Relaxed surfaces of CdZn2As2 (P42/nmc)

Miller indices refer to the conventional cell with roughly a = 8.5 Å, c = 12.1 Å. A slab's termination, or an adsorbate's site, needn't be the most stable one. Unless it was free, the lattice is the bulk crystal's, which may come from another functional.

A (101) slab (32 As, 16 Cd and 32 Zn atoms), relaxed in r2SCAN+rVV10:
80
Lattice="8.5303 0 0 0 14.7208 0 0 0 26.7732" pbc="T T F"
Zn 0 2.309 7.849
As 2.019 3.712 7.772
As 6.512 3.712 7.772
As 0 7.271 7.83
Cd 0 9.874 7.821
Zn 4.265 9.698 7.913
As 2.288 11.071 7.913
As 6.242 11.071 7.913
Zn 2.068 13.452 7.874
Zn 6.462 13.452 7.874
As 4.265 14.622 7.886
Zn 2.129 6.193 7.968
Zn 6.401 6.193 7.968
As 0 14.659 8.229
As 4.265 7.296 8.259
Zn 0 4.624 9.119
Cd 4.265 4.329 9.202
Cd 2.68 1.602 9.31
Cd 5.85 1.602 9.31
Zn 4.265 12.63 9.371
Cd 0 7.73 10.441
Cd 1.862 10.86 10.523
Cd 6.669 10.86 10.523
Zn 4.265 7.58 10.684
Zn 0 14.49 10.691
As 0 4.871 11.562
As 4.265 4.957 11.744
As 2.218 8.495 11.739
As 6.312 8.495 11.739
As 4.265 12.245 11.743
As 1.989 1.109 11.792
As 6.542 1.109 11.792
As 0 12.298 11.751
Cd 4.265 2.385 12.327
Zn 0 2.503 12.29
Zn 2.098 5.948 12.269
Zn 6.432 5.948 12.269
Zn 4.265 9.947 12.602
Zn 2.325 13.496 12.588
Zn 6.205 13.496 12.588
Zn 1.94 8.476 14.185
Zn 6.591 8.476 14.185
Zn 0 12.026 14.172
Cd 0 4.867 14.446
Zn 2.167 1.304 14.504
Zn 6.363 1.304 14.504
Zn 4.265 4.749 14.483
As 0 2.295 15.029
As 2.277 6.143 14.981
As 6.254 6.143 14.981
As 0 9.728 15.03
As 4.265 9.675 15.023
As 2.047 13.478 15.034
As 6.483 13.478 15.034
As 4.265 2.381 15.211
Zn 4.265 7.483 16.083
Zn 0 14.393 16.089
Cd 2.404 11.113 16.25
Cd 6.127 11.113 16.25
Cd 4.265 14.243 16.332
Zn 0 9.343 17.402
Cd 1.585 5.65 17.463
Cd 6.945 5.65 17.463
Cd 0 2.923 17.572
Zn 4.265 2.628 17.654
As 4.265 7.313 18.545
As 0 14.677 18.515
Zn 2.136 1.059 18.805
Zn 6.395 1.059 18.805
Zn 4.265 4.943 18.924
As 0 7.351 18.887
Zn 2.197 8.52 18.899
Zn 6.333 8.52 18.899
As 1.977 10.902 18.861
As 6.553 10.902 18.861
Zn 0 12.275 18.86
As 4.265 14.702 18.943
As 2.247 3.54 19.001
As 6.284 3.54 19.001
Cd 4.265 12.099 18.952

A (201) slab (48 As, 24 Cd and 48 Zn atoms), relaxed in r2SCAN+rVV10 with the first 56 atoms held:
120
Lattice="8.5303 0 0 0 25.4659 0 0 0 29.0025" pbc="T T F"
As 2.277 7.684 11.623
As 6.253 7.684 11.623
Zn 4.265 9.4 12.035
Zn 2.175 15.753 12.075
Zn 6.355 15.753 12.075
Zn 4.265 22.105 12.115
As 0 16.788 12.443
As 0 4.16 12.481
As 4.265 4.33 12.541
As 4.265 16.957 12.503
Zn 2.09 5.365 12.909
Zn 6.44 5.365 12.909
Zn 0 11.717 12.949
Zn 0 24.478 12.869
As 1.988 13.433 13.36
As 6.542 13.433 13.36
As 1.988 0.603 13.633
As 6.542 0.603 13.633
Cd 4.265 1.933 13.602
Zn 0 2.068 13.775
Cd 1.803 20.922 13.913
Cd 6.727 20.922 13.913
Zn 1.92 8.364 13.975
Zn 6.61 8.364 13.975
Cd 4.265 14.445 14.223
Zn 0 14.659 14.175
As 4.265 9.707 14.452
As 0 9.812 14.49
As 4.265 22.609 14.513
As 0 22.715 14.55
Zn 4.265 17.762 14.828
Cd 0 17.977 14.779
Zn 2.345 24.058 15.028
Zn 6.186 24.058 15.028
Cd 2.462 11.5 15.09
Cd 6.068 11.5 15.09
Zn 4.265 4.887 15.227
Cd 0 5.023 15.4
As 2.277 6.352 15.37
As 6.253 6.352 15.37
As 2.277 18.988 15.642
As 6.253 18.988 15.642
Zn 2.175 1.591 16.094
Zn 6.355 1.591 16.094
Zn 4.265 7.943 16.134
Zn 4.265 20.705 16.054
As 0 2.626 16.462
As 4.265 2.795 16.522
As 0 15.464 16.499
As 4.265 15.634 16.559
Zn 0 10.317 16.888
Zn 2.09 16.669 16.927
Zn 6.44 16.669 16.927
Zn 0 23.021 16.967
As 1.988 24.737 17.379
As 6.542 24.737 17.379
As 2.409 9.178 7.183
As 6.121 9.178 7.183
Cd 0 8.13 7.42
Zn 4.265 7.65 7.61
As 0 5.578 8.192
Zn 4.265 10.335 8.298
Zn 2.06 4.457 8.595
Zn 6.47 4.457 8.595
As 4.265 5.444 8.576
As 1.984 2.012 9.098
As 6.547 2.012 9.098
Zn 0 0.656 9.507
Cd 1.667 9.416 9.699
Cd 6.863 9.416 9.699
Cd 4.265 3.038 10.22
Zn 0 3.241 10.202
As 4.265 23.789 10.195
As 0 11.531 10.41
As 4.265 11.343 10.496
As 0 23.933 10.479
Zn 2.071 22.708 10.553
Zn 6.459 22.708 10.553
Cd 0 6.572 10.653
Zn 4.265 6.472 10.789
Cd 2.689 0.376 11.09
Cd 5.841 0.376 11.09
Zn 2.178 12.22 11.258
Zn 6.352 12.22 11.258
As 2.254 20.436 11.305
As 6.276 20.436 11.305
Cd 0 19.206 11.506
Zn 4.265 19.164 11.545
Cd 4.265 13.215 17.497
Zn 0 13.257 17.457
As 2.011 11.986 17.698
As 6.519 11.986 17.698
Zn 2.087 20.201 17.744
Zn 6.443 20.201 17.744
Cd 1.576 6.58 17.912
Cd 6.954 6.58 17.912
Zn 0 0.484 18.213
Cd 4.265 0.384 18.349
As 4.265 8.489 18.524
Zn 2.194 9.713 18.45
Zn 6.336 9.713 18.45
As 0 21.078 18.507
As 4.265 20.89 18.592
Zn 4.265 3.714 18.8
Cd 0 3.917 18.782
As 0 8.632 18.807
Cd 2.598 23.005 19.303
Cd 5.933 23.005 19.303
Zn 4.265 6.299 19.496
As 2.281 4.944 19.905
As 6.249 4.944 19.905
As 0 1.511 20.426
Zn 2.205 2.499 20.407
Zn 6.325 2.499 20.407
Zn 0 22.087 20.705
As 4.265 1.377 20.81
Zn 0 24.772 21.392
Cd 4.265 24.292 21.582
As 1.856 23.244 21.82
As 6.674 23.244 21.82

A (100) slab (32 As, 16 Cd and 32 Zn atoms), relaxed in r2SCAN+rVV10 with the first 46 atoms held:
80
Lattice="8.5303 0 0 0 11.9974 0 0 0 31.7297" pbc="T T F"
As 1.988 5.999 11.455
As 6.542 5.999 11.455
Zn 4.265 1.755 11.557
Zn 0 4.244 11.642
As 2.277 0 11.744
As 6.253 0 11.744
Zn 0 7.427 11.812
Cd 4.265 7.241 11.929
Zn 1.92 1.428 13.732
Zn 6.61 1.428 13.732
As 4.265 2.853 13.732
As 0 2.965 13.732
Cd 2.462 4.756 13.732
Cd 6.068 4.756 13.732
As 0 8.964 13.732
As 4.265 9.144 13.732
Zn 2.09 10.242 13.732
Zn 6.44 10.242 13.732
Cd 4.265 7.241 15.535
As 2.277 0 15.72
As 6.253 0 15.72
Zn 0 7.427 15.653
Zn 0 4.244 15.823
Zn 4.265 1.755 15.907
As 1.988 5.999 16.009
As 6.542 5.999 16.009
Zn 4.265 10.569 16.077
Cd 0 10.755 16.194
Cd 1.803 1.242 17.997
Cd 6.727 1.242 17.997
As 4.265 3.033 17.997
As 0 3.145 17.997
Zn 2.345 4.571 17.997
Zn 6.186 4.571 17.997
Zn 2.175 7.754 17.997
Zn 6.355 7.754 17.997
As 0 8.852 17.997
As 4.265 9.032 17.997
Cd 0 10.755 19.8
Zn 4.265 10.569 19.918
As 1.988 5.999 19.985
As 6.542 5.999 19.985
Zn 4.265 1.755 20.088
Zn 0 4.244 20.172
As 2.277 0 20.275
As 6.253 0 20.275
As 2.394 11.984 7.019
As 6.136 11.984 7.019
Cd 0 11.064 7.603
Zn 4.265 1.432 7.713
Zn 4.265 10.693 7.88
As 0 8.888 9.202
Cd 1.683 1.02 9.346
Cd 6.848 1.02 9.346
As 0 3.219 9.333
As 4.265 3.085 9.467
As 4.265 8.942 9.519
Zn 2.179 4.195 9.848
Zn 6.351 4.195 9.848
Zn 2.102 7.978 9.826
Zn 6.428 7.978 9.826
Cd 0 10.662 11.193
Zn 4.265 10.585 11.347
Zn 0 7.411 20.382
Cd 4.265 7.334 20.537
Zn 2.086 1.803 21.881
Zn 6.444 1.803 21.881
Zn 2.163 10.018 21.904
Zn 6.367 10.018 21.904
As 0 9.054 22.211
As 0 2.914 22.263
As 4.265 2.78 22.397
Cd 2.582 4.979 22.384
Cd 5.948 4.979 22.384
As 4.265 9.108 22.528
Zn 0 7.303 23.85
Zn 0 4.567 24.017
Cd 4.265 6.932 24.126
As 1.871 6.012 24.711
As 6.659 6.012 24.711

A (112) slab (48 As, 24 Cd and 48 Zn atoms), relaxed in r2SCAN+rVV10:
120
Lattice="12.0636 0 0 0 17.0138 0 0 0 27.4285" pbc="T T F"
As 0.091 2.351 6.934
As 11.972 10.858 6.934
As 12.047 6.148 6.989
As 0.017 14.654 6.989
Cd 11.062 0.034 7.597
Cd 1.001 8.541 7.597
Zn 10.757 4.11 7.759
Zn 1.307 12.617 7.759
Zn 1.407 4.433 7.868
Zn 10.657 12.94 7.868
As 3.21 8.393 9.191
As 8.854 16.9 9.191
Cd 1.101 1.731 9.269
Cd 11.013 6.849 9.294
As 8.799 8.484 9.273
Cd 10.963 10.237 9.269
Cd 1.051 15.356 9.294
As 3.264 16.991 9.273
As 9.013 4.202 9.435
As 3.05 12.708 9.435
As 3.109 4.207 9.53
As 8.954 12.713 9.53
Zn 7.887 6.292 9.733
Zn 4.176 14.799 9.733
Zn 8.028 2.043 9.756
Zn 4.036 10.55 9.756
Zn 4.233 2.141 9.938
Zn 4.201 6.305 9.904
Zn 7.83 10.648 9.938
Zn 7.863 14.812 9.904
Cd 1.373 8.437 11.095
Cd 10.691 16.944 11.095
As 6.111 1.982 11.45
Zn 10.588 4.08 11.355
As 5.953 10.489 11.45
Zn 1.476 12.587 11.355
Zn 1.666 4.367 11.506
As 6.083 6.549 11.475
Zn 10.398 12.874 11.506
As 5.981 15.056 11.475
Zn 7.93 8.311 11.609
Zn 4.133 16.817 11.609
As 12.062 2.142 11.653
As 12.04 6.21 11.692
As 0.002 10.649 11.653
As 0.023 14.717 11.692
Zn 7.569 0.059 11.81
Zn 4.495 8.566 11.81
Cd 7.284 4.248 12.046
Cd 4.78 12.755 12.046
Zn 1.432 1.862 13.606
Zn 10.47 6.385 13.616
Zn 10.632 10.369 13.606
Zn 1.593 14.891 13.616
Cd 4.713 2.374 13.69
As 2.795 4.183 13.714
As 9.317 4.183 13.714
Cd 4.713 5.992 13.739
As 2.962 8.418 13.699
As 9.102 8.455 13.729
Cd 7.351 10.881 13.69
As 2.747 12.69 13.714
As 9.269 12.69 13.714
Cd 7.351 14.499 13.739
As 9.102 16.925 13.699
As 2.962 16.962 13.729
Zn 10.47 1.982 13.812
Zn 1.432 6.504 13.822
Zn 1.593 10.489 13.812
Zn 10.632 15.011 13.822
Cd 7.284 4.118 15.382
Cd 4.78 12.625 15.382
Zn 7.569 8.307 15.618
Zn 4.495 16.814 15.618
As 12.04 2.156 15.736
As 0.023 10.663 15.736
Zn 7.93 0.056 15.819
As 12.062 6.224 15.776
Zn 4.133 8.563 15.819
As 0.002 14.731 15.776
Zn 1.666 3.999 15.923
Zn 10.398 12.506 15.923
As 6.083 1.817 15.953
As 6.111 6.384 15.979
As 5.981 10.324 15.953
As 5.953 14.891 15.979
Zn 10.588 4.286 16.074
Zn 1.476 12.793 16.074
Cd 10.691 8.437 16.334
Cd 1.373 16.943 16.334
Zn 4.201 2.062 17.524
Zn 4.233 6.225 17.49
Zn 7.863 10.568 17.524
Zn 7.83 14.732 17.49
Zn 7.887 2.075 17.695
Zn 8.028 6.323 17.673
Zn 4.176 10.582 17.695
Zn 4.036 14.83 17.673
As 3.109 4.16 17.899
As 8.954 12.667 17.899
As 9.013 4.165 17.993
As 3.05 12.672 17.993
Cd 11.013 1.517 18.134
Cd 1.051 10.024 18.134
Cd 1.101 6.636 18.16
As 3.264 8.389 18.155
As 8.854 8.48 18.238
Cd 10.963 15.143 18.16
As 8.799 16.896 18.155
As 3.21 16.987 18.238
Zn 1.407 3.934 19.561
Zn 10.657 12.44 19.561
Zn 10.757 4.256 19.67
Zn 1.307 12.763 19.67
Cd 11.062 8.333 19.831
Cd 1.001 16.84 19.831
As 12.047 2.219 20.439
As 0.017 10.726 20.439
As 0.091 6.015 20.494
As 11.972 14.522 20.494
